Relaxed structures: GaN/In0.25Ga0.75N on GaN(0001)

Each layer is strained to the substrate's lattice, and an alloy is one quasirandom cell.

A superlattice of the two layers (Ga41In7N48), relaxed in r2SCAN:
96
Lattice="6.364 0 0 -3.182 5.5114 0 0 0 31.7659" pbc="T T T"
N -0.02 1.803 0.601
N -1.627 4.578 0.614
N 3.169 1.824 0.758
N 1.584 4.578 0.798
Ga 1.558 0.894 1.312
Ga -0.039 3.642 1.289
Ga 4.772 0.915 1.36
Ga 3.183 3.662 1.371
N -0.027 3.654 3.249
N 1.569 0.901 3.263
N 4.764 0.913 3.294
N 3.176 3.663 3.301
Ga -0.011 1.828 3.925
Ga 3.163 1.821 3.917
Ga -1.6 4.581 3.926
Ga 1.569 4.577 3.903
N 1.578 4.582 5.85
N -0.006 1.829 5.864
N 3.17 1.826 5.86
N -1.597 4.585 5.864
Ga 1.583 0.909 6.505
Ga 4.764 0.907 6.495
Ga -0.007 3.666 6.504
Ga 3.171 3.666 6.494
N 1.586 0.914 8.445
N 4.77 0.913 8.438
N -0.004 3.67 8.445
N 3.177 3.672 8.437
Ga -0.005 1.833 9.085
Ga 3.18 1.834 9.076
Ga -1.595 4.587 9.085
Ga 1.588 4.589 9.085
N 0.001 1.839 11.028
N 3.186 1.839 11.015
N -1.589 4.592 11.028
N 1.593 4.594 11.028
Ga 1.599 0.923 11.656
Ga 4.771 0.922 11.665
Ga 0.004 3.676 11.673
Ga 3.184 3.671 11.666
N 1.608 0.931 13.593
N 4.772 0.928 13.607
N 0.009 3.681 13.622
N 3.188 3.671 13.608
Ga 0.013 1.83 14.233
Ga -1.592 4.611 14.234
Ga 3.186 1.84 14.275
Ga 1.608 4.605 14.251
N 0.021 1.751 16.155
N 3.184 1.84 16.244
N 1.681 4.649 16.182
N -1.656 4.66 16.154
Ga 3.208 3.702 16.845
Ga 1.576 0.915 16.886
Ga 4.808 0.932 16.852
In -0.002 3.676 16.952
N 4.895 0.99 18.779
N 3.302 3.749 18.766
N 1.51 0.878 18.862
N -0.068 3.637 19.063
Ga 0.011 1.825 19.633
In 3.204 1.856 19.604
Ga -1.602 4.614 19.619
In 1.653 4.627 19.669
N -0.001 1.832 21.631
N -1.61 4.602 21.601
N 3.191 1.858 21.731
N 1.612 4.602 21.781
Ga 1.6 0.915 22.296
Ga -0.017 3.69 22.287
Ga 4.77 0.933 22.353
Ga 3.203 3.684 22.374
N 1.688 0.874 24.223
N -0.008 3.788 24.234
N 4.685 0.888 24.272
N 3.191 3.673 24.326
Ga -1.587 4.616 24.942
Ga 1.59 4.609 24.934
In 0.017 1.845 24.991
Ga 3.177 1.829 24.976
N 1.67 4.645 26.888
N -1.663 4.658 26.877
N 3.173 1.828 26.969
N 0.016 1.751 27.074
Ga 4.779 0.912 27.629
Ga 3.197 3.693 27.572
Ga 1.589 0.895 27.676
In -0.008 3.71 27.736
N 3.287 3.726 29.512
N 1.51 0.846 29.643
N 4.859 0.954 29.555
N -0.084 3.619 29.841
Ga -0.008 1.795 30.371
In 3.188 1.841 30.391
Ga -1.619 4.585 30.395
In 1.642 4.597 30.449
